Relaxed structures: P21/c Ca3WO6(10-1) on P-4m2 AlGaAs2(100) [zincblende (110)]

1 cell of Ca3WO6(10-1) on 2 of AlGaAs2(100), with [010] along [001]; the film is strained by +0.3% and −2.4% in the plane and +1.1% along its normal. The learned potential PET-MAD placed the film on the substrate, for up to three pairs of terminations. DFT then relaxed up to 6 Å on each side of the interface, with the rest of the substrate held and the rest of the film rigid, and the same atoms of each slab alone.

The interface (12 Al, 24 As, 21 Ca, 12 Ga, 42 O and 7 W atoms), relaxed in r2SCAN+rVV10:
118
Lattice="0 5.6719 0 -7.9918 0 0 0 0 56" pbc="T T F"
As -5.997 4.082 6.777
As -2.001 4.082 6.777
Ga -3.999 5.254 7.468
Ga -0.003 5.254 7.468
Al -5.994 2.846 8.908
Al -1.998 2.846 8.908
As -3.998 1.431 9.026
As -0.002 1.431 9.026
As -5.991 4.216 10.98
As -1.995 4.216 10.98
Ga -7.988 5.653 11.024
Ga -3.992 5.653 11.024
As -3.996 1.421 13.002
As 0 1.421 13.002
Al -5.994 2.836 13.002
Al -1.998 2.836 13.002
Ga -3.996 0 15
Ga 0 0 15
As -5.994 4.251 15
As -1.998 4.251 15
As -3.996 1.421 16.998
As 0 1.421 16.998
Al -5.994 2.836 16.998
Al -1.998 2.836 16.998
Ga -3.996 0 18.996
Ga 0 0 18.996
As -5.994 4.251 18.996
As -1.998 4.251 18.996
As -3.996 1.421 20.994
As 0 1.421 20.994
Al -5.994 2.836 20.994
Al -1.998 2.836 20.994
Ga -3.996 0 22.992
Ga 0 0 22.992
As -5.994 4.251 22.992
As -1.998 4.251 22.992
As -7.987 1.425 24.987
As -4.004 1.409 24.99
Al -5.99 2.848 25.003
Al -2.005 2.819 24.982
Ga -3.979 0.001 26.998
As -2 4.235 26.977
As -6.001 4.262 27.015
Ga -0.022 5.654 26.963
Al -6.018 2.678 28.893
As -0.052 1.239 29.048
As -3.961 1.353 29.02
Al -1.958 2.823 28.959
O -6.036 3.356 30.516
O -1.794 3.785 30.507
Ca -5.973 5.48 31.04
Ca -7.908 2.682 31.586
Ca -4.139 2.728 31.62
O -3.761 5.029 31.629
W -1.949 5.211 31.819
O -0.07 5.042 32.097
O -2.045 1.341 32.199
O -5.529 1.248 32.789
O -5.504 3.83 33.419
O -2.13 4.378 33.449
O -7.75 2.475 33.851
Ca -4.157 5.372 34.296
W -5.921 2.26 34.359
Ca -1.918 2.261 34.431
Ca -7.874 4.796 34.469
O -4.083 1.984 34.945
O -6.349 0.611 35.309
O -1.391 0.479 35.661
O -6.287 3.253 35.954
O -1.321 3.5 36.241
O -3.671 4.793 36.526
Ca -7.834 1.936 37.087
Ca -5.875 5.085 37.175
W -1.881 5.087 37.174
Ca -3.916 2.563 37.262
O -0.088 5.378 37.82
O -2.438 1.001 38.11
O -5.463 1.245 38.395
O -2.313 4.082 38.745
O -5.328 3.836 39.032
O -7.686 2.543 39.319
Ca -3.851 5.402 39.879
W -5.894 2.25 39.965
Ca -1.899 2.252 39.968
Ca -7.935 4.771 40.051
O -4.1 1.961 40.612
O -6.458 0.662 40.897
O -1.48 0.422 41.188
O -6.321 3.253 41.535
O -1.355 3.5 41.822
O -3.705 4.793 42.107
Ca -7.868 1.936 42.668
Ca -3.95 2.563 42.843
Ca -5.909 5.085 42.756
W -1.915 5.087 42.755
O -0.122 5.378 43.401
O -2.472 1.001 43.691
O -5.497 1.245 43.975
O -2.362 4.045 44.286
O -5.324 3.829 44.565
O -7.709 2.542 44.896
Ca -3.898 5.445 45.292
W -5.926 2.271 45.599
Ca -1.895 2.25 45.56
Ca -7.801 4.789 45.569
O -4.129 1.919 46.227
O -6.496 0.74 46.547
O -1.667 0.186 46.562
O -6.321 3.489 46.984
O -1.598 3.387 47.46
W -1.786 5.159 48.249
Ca -3.797 2.39 48.488
Ca -7.742 2.42 48.6
O -3.56 4.733 48.622
Ca -5.894 5.342 48.589
O -0.16 4.771 49.047
O -1.859 1.127 49.076
O -5.744 1.716 49.242

The strained slab of P21/c Ca3WO6(10-1) alone (21 Ca, 42 O and 7 W atoms), relaxed in r2SCAN+rVV10:
70
Lattice="0 5.6719 0 -7.9918 0 0 0 0 32" pbc="T T F"
O -6.071 2.755 6.741
O -1.967 3.344 6.902
O -3.657 5.384 6.937
O -0.257 5.411 7.332
Ca -4.079 2.053 7.399
Ca -5.914 4.795 7.37
Ca -0.029 2.082 7.466
W -2.027 4.983 7.719
O -2.202 1.082 8.523
O -5.498 0.952 8.994
O -5.247 3.693 9.398
O -2.138 4.284 9.407
O -7.663 2.574 9.732
W -5.873 2.193 10.369
Ca -1.916 2.229 10.409
Ca -3.991 5.35 10.388
Ca -7.916 4.71 10.671
O -4.093 1.914 11.076
O -6.489 0.645 11.409
O -1.446 0.434 11.675
O -6.299 3.227 11.987
O -1.333 3.474 12.274
O -3.683 4.767 12.559
Ca -7.846 1.909 13.12
Ca -5.887 5.058 13.208
W -1.893 5.061 13.207
Ca -3.928 2.536 13.295
O -0.1 5.351 13.853
O -2.45 0.974 14.143
O -5.475 1.218 14.427
O -2.325 4.055 14.777
O -5.34 3.809 15.065
O -7.698 2.517 15.352
Ca -3.863 5.376 15.912
W -5.906 2.223 15.998
Ca -1.911 2.226 16
Ca -7.947 4.744 16.084
O -4.112 1.934 16.645
O -6.47 0.636 16.93
O -1.492 0.395 17.221
O -6.333 3.227 17.568
O -1.367 3.474 17.855
O -3.717 4.767 18.14
Ca -7.88 1.909 18.701
Ca -5.921 5.058 18.789
W -1.927 5.061 18.788
Ca -3.962 2.536 18.876
O -0.134 5.351 19.434
O -2.484 0.974 19.724
O -5.509 1.218 20.008
O -2.373 4.018 20.319
O -5.336 3.802 20.598
O -7.721 2.515 20.929
Ca -3.91 5.418 21.325
W -5.938 2.244 21.632
Ca -1.907 2.224 21.593
Ca -7.813 4.762 21.602
O -4.141 1.893 22.26
O -1.679 0.159 22.595
O -6.508 0.714 22.58
O -6.333 3.462 23.017
O -1.61 3.36 23.493
W -1.798 5.132 24.282
Ca -3.809 2.364 24.521
Ca -7.754 2.393 24.633
Ca -5.906 5.315 24.622
O -3.572 4.707 24.655
O -1.871 1.1 25.108
O -0.171 4.745 25.08
O -5.756 1.689 25.275

The interface (12 Al, 24 As, 21 Ca, 12 Ga, 42 O and 7 W atoms), relaxed in r2SCAN+rVV10:
118
Lattice="0 5.6719 0 -7.9918 0 0 0 0 56" pbc="T T F"
As -5.997 4.082 6.513
As -2.001 4.082 6.513
Ga -3.999 5.254 7.205
Ga -0.003 5.254 7.205
Al -5.994 2.846 8.645
Al -1.998 2.846 8.645
As -3.998 1.431 8.763
As -0.002 1.431 8.763
As -5.991 4.216 10.717
As -1.995 4.216 10.717
Ga -7.988 5.653 10.761
Ga -3.992 5.653 10.761
As -3.996 1.421 12.739
As 0 1.421 12.739
Al -5.994 2.836 12.739
Al -1.998 2.836 12.739
Ga -3.996 0 14.737
Ga 0 0 14.737
As -5.994 4.251 14.737
As -1.998 4.251 14.737
As -3.996 1.421 16.735
As 0 1.421 16.735
Al -5.994 2.836 16.735
Al -1.998 2.836 16.735
Ga -3.996 0 18.733
Ga 0 0 18.733
As -5.994 4.251 18.733
As -1.998 4.251 18.733
As -3.996 1.421 20.731
As 0 1.421 20.731
Al -5.994 2.836 20.731
Al -1.998 2.836 20.731
Ga -3.996 0 22.729
Ga 0 0 22.729
As -5.994 4.251 22.729
As -1.998 4.251 22.729
As -3.999 1.461 24.668
Al -1.953 2.823 24.712
As -7.973 1.387 24.772
Al -6.021 2.855 24.764
Ga -3.999 5.63 26.562
As -1.965 4.267 26.677
As -6.005 4.246 26.819
Ga -7.982 0.059 26.863
As -3.974 1.114 28.613
Al -2.255 2.831 28.613
Al -5.717 2.778 28.792
As -0.013 1.507 28.988
O -2.715 3.897 29.961
O -5.488 3.291 30.521
Ca -1.893 0.253 31.08
Ca -5.736 0.734 31.139
O -3.585 1.618 31.328
Ca -7.757 3.431 31.315
W -3.624 3.407 31.647
O -1.875 3.852 32.221
O -4.412 4.998 32.224
O -7.293 5.271 32.475
O -7.062 2.198 33.003
O -1.467 0.996 33.397
O -3.97 2.843 33.411
W -7.696 0.69 34.033
Ca -3.713 0.697 34.009
Ca -5.833 3.862 34.073
Ca -1.772 3.18 34.375
O -5.897 0.443 34.69
O -0.177 4.757 34.979
O -3.203 4.66 35.414
O -0.104 1.705 35.654
O -3.13 1.952 35.941
O -5.48 3.245 36.226
Ca -1.651 0.387 36.787
Ca -7.684 3.537 36.875
W -3.689 3.539 36.874
Ca -5.724 1.014 36.962
O -1.896 3.829 37.52
O -4.246 5.124 37.81
O -7.272 5.368 38.094
O -4.122 2.534 38.444
O -7.136 2.288 38.732
O -1.503 0.995 39.019
Ca -5.66 3.854 39.579
W -7.703 0.702 39.664
Ca -3.708 0.704 39.667
Ca -1.752 3.222 39.751
O -5.909 0.413 40.311
O -0.275 4.786 40.597
O -3.289 4.546 40.888
O -0.138 1.705 41.235
O -3.164 1.952 41.522
O -5.514 3.245 41.807
Ca -1.685 0.387 42.368
Ca -5.758 1.014 42.543
Ca -7.718 3.537 42.456
W -3.723 3.539 42.455
O -1.93 3.829 43.101
O -4.28 5.124 43.391
O -7.306 5.368 43.675
O -4.163 2.511 43.984
O -7.175 2.301 44.406
O -1.491 0.994 44.668
Ca -3.69 0.673 45.15
W -7.68 0.678 45.255
Ca -5.556 3.819 45.286
Ca -1.864 3.246 45.354
O -5.876 0.413 45.819
O -0.235 4.706 46.15
O -3.359 4.562 46.42
O -0.061 1.504 47.01
O -3.291 1.962 46.98
O -5.564 3.343 47.517
Ca -1.955 0.327 47.728
Ca -5.299 1.032 47.924
Ca -7.719 3.46 47.914
W -3.671 3.548 48.237
O -1.821 3.779 48.543
O -4.021 5.196 48.924
O -4.138 2.386 49.49

The strained slab of P21/c Ca3WO6(10-1) alone (21 Ca, 42 O and 7 W atoms), relaxed in r2SCAN+rVV10:
70
Lattice="0 5.6719 0 -7.9918 0 0 0 0 33.6" pbc="T T F"
O -3.255 4.631 6.973
O -3.389 1.832 7.551
O -5.584 3.272 7.949
W -3.732 3.481 8.234
Ca -2.105 0.317 8.531
Ca -7.689 3.565 8.541
Ca -5.449 1.036 8.737
O -1.841 3.687 8.953
O -4.104 5.082 9.483
O -7.34 5.516 9.455
O -4.041 2.477 10.054
O -7.172 2.324 10.306
O -1.529 0.943 10.642
Ca -5.542 3.793 11.101
W -7.72 0.681 11.208
Ca -1.851 3.209 11.182
Ca -3.715 0.691 11.314
O -5.915 0.368 11.793
O -0.232 4.73 12.062
O -3.245 4.525 12.477
O -0.099 1.663 12.787
O -3.125 1.91 13.074
O -5.475 3.203 13.359
Ca -1.646 0.345 13.92
Ca -7.679 3.495 14.007
W -3.684 3.497 14.007
Ca -5.719 0.972 14.095
O -1.891 3.787 14.653
O -4.242 5.082 14.943
O -7.267 5.326 15.227
O -4.117 2.491 15.577
O -7.132 2.246 15.865
O -1.498 0.953 16.152
Ca -5.655 3.812 16.711
W -7.698 0.659 16.797
Ca -3.703 0.662 16.8
Ca -1.747 3.18 16.884
O -5.904 0.37 17.444
O -0.27 4.744 17.729
O -3.284 4.503 18.021
O -0.133 1.663 18.368
O -3.159 1.91 18.655
O -5.509 3.203 18.94
Ca -1.68 0.345 19.501
Ca -7.713 3.495 19.588
W -3.719 3.497 19.588
Ca -5.753 0.972 19.676
O -1.925 3.787 20.234
O -4.276 5.082 20.524
O -7.301 5.326 20.808
O -4.158 2.469 21.117
O -7.17 2.259 21.538
O -1.486 0.952 21.801
Ca -3.685 0.631 22.283
W -7.675 0.636 22.388
Ca -5.551 3.777 22.419
Ca -1.859 3.204 22.486
O -5.871 0.371 22.952
O -0.23 4.664 23.283
O -3.354 4.52 23.553
O -0.056 1.461 24.143
O -3.287 1.92 24.113
O -5.559 3.301 24.65
Ca -1.95 0.285 24.86
Ca -7.714 3.418 25.047
Ca -5.294 0.989 25.056
W -3.666 3.506 25.37
O -1.816 3.737 25.676
O -4.016 5.153 26.057
O -4.133 2.343 26.622

The interface (12 Al, 24 As, 21 Ca, 12 Ga, 42 O and 7 W atoms), relaxed in r2SCAN+rVV10:
118
Lattice="0 5.6719 0 -7.9918 0 0 0 0 56" pbc="T T F"
As -4.005 1.241 6.75
As -0.009 1.241 6.75
Al -6.002 2.427 7.407
Al -2.006 2.427 7.407
Ga -3.996 0.022 8.898
Ga 0 0.022 8.898
As -5.995 4.26 8.989
As -1.999 4.26 8.989
As -3.999 1.405 10.964
As -0.003 1.405 10.964
Al -5.996 2.828 10.989
Al -2 2.828 10.989
Ga -3.996 0 12.975
Ga 0 0 12.975
As -5.994 4.251 12.975
As -1.998 4.251 12.975
As -3.996 1.421 14.973
As 0 1.421 14.973
Al -5.994 2.836 14.973
Al -1.998 2.836 14.973
Ga -3.996 0 16.971
Ga 0 0 16.971
As -5.994 4.251 16.971
As -1.998 4.251 16.971
As -3.996 1.421 18.969
As 0 1.421 18.969
Al -5.994 2.836 18.969
Al -1.998 2.836 18.969
Ga -3.996 0 20.967
Ga 0 0 20.967
As -5.994 4.251 20.967
As -1.998 4.251 20.967
As -3.996 1.421 22.964
As 0 1.421 22.964
Al -5.994 2.836 22.964
Al -1.998 2.836 22.964
Ga -4.001 5.65 24.948
Ga -7.987 0.01 24.969
As -6 4.24 24.966
As -1.992 4.252 24.964
As -3.997 1.414 26.933
As -0.003 1.433 26.974
Al -5.982 2.844 26.985
Al -2.011 2.825 26.956
Ga -0.02 5.486 28.811
Ga -3.965 5.595 28.849
As -5.966 4.146 29.024
As -2.038 4.059 29.037
O -0.042 0.517 30.549
O -3.784 0.987 30.543
Ca -7.977 2.624 31.117
Ca -1.929 5.526 31.586
Ca -6.132 5.571 31.623
O -5.771 2.209 31.674
W -3.951 2.363 31.853
O -2.066 2.233 32.137
O -4.04 4.184 32.179
O -7.508 4.096 32.812
O -7.514 1.008 33.435
O -4.133 1.54 33.487
O -1.756 5.314 33.857
Ca -6.16 2.541 34.32
W -7.92 5.104 34.374
Ca -3.915 5.094 34.441
Ca -1.883 1.959 34.499
O -6.082 4.833 34.965
O -0.358 3.456 35.325
O -3.391 3.321 35.68
O -0.296 0.424 35.972
O -3.322 0.671 36.259
O -5.672 1.964 36.544
Ca -1.843 4.778 37.105
Ca -7.876 2.256 37.193
W -3.881 2.258 37.193
Ca -5.917 5.405 37.28
O -2.089 2.548 37.838
O -4.439 3.843 38.128
O -7.464 4.087 38.413
O -4.314 1.252 38.763
O -7.329 1.007 39.05
O -1.695 5.386 39.337
Ca -5.852 2.573 39.897
W -7.895 5.092 39.983
Ca -3.9 5.095 39.986
Ca -1.944 1.941 40.069
O -6.101 4.803 40.63
O -0.467 3.505 40.915
O -3.481 3.264 41.206
O -0.33 0.424 41.553
O -3.356 0.671 41.84
O -5.706 1.964 42.125
Ca -1.877 4.778 42.687
Ca -7.91 2.256 42.774
W -3.916 2.258 42.774
Ca -5.95 5.405 42.861
O -2.123 2.548 43.419
O -4.473 3.843 43.709
O -7.498 4.087 43.994
O -4.362 1.215 44.305
O -7.325 0.999 44.583
O -1.718 5.384 44.914
Ca -5.899 2.615 45.31
Ca -1.81 1.959 45.587
W -7.927 5.113 45.617
Ca -3.896 5.092 45.578
O -6.13 4.762 46.245
O -3.667 3.028 46.58
O -0.505 3.583 46.565
O -0.33 0.659 47.002
O -3.599 0.557 47.478
W -3.787 2.329 48.267
Ca -5.798 5.232 48.506
O -5.561 1.904 48.64
Ca -7.895 2.512 48.607
Ca -1.752 5.262 48.618
O -2.16 1.942 49.065
O -3.86 3.969 49.094
O -7.745 4.558 49.26
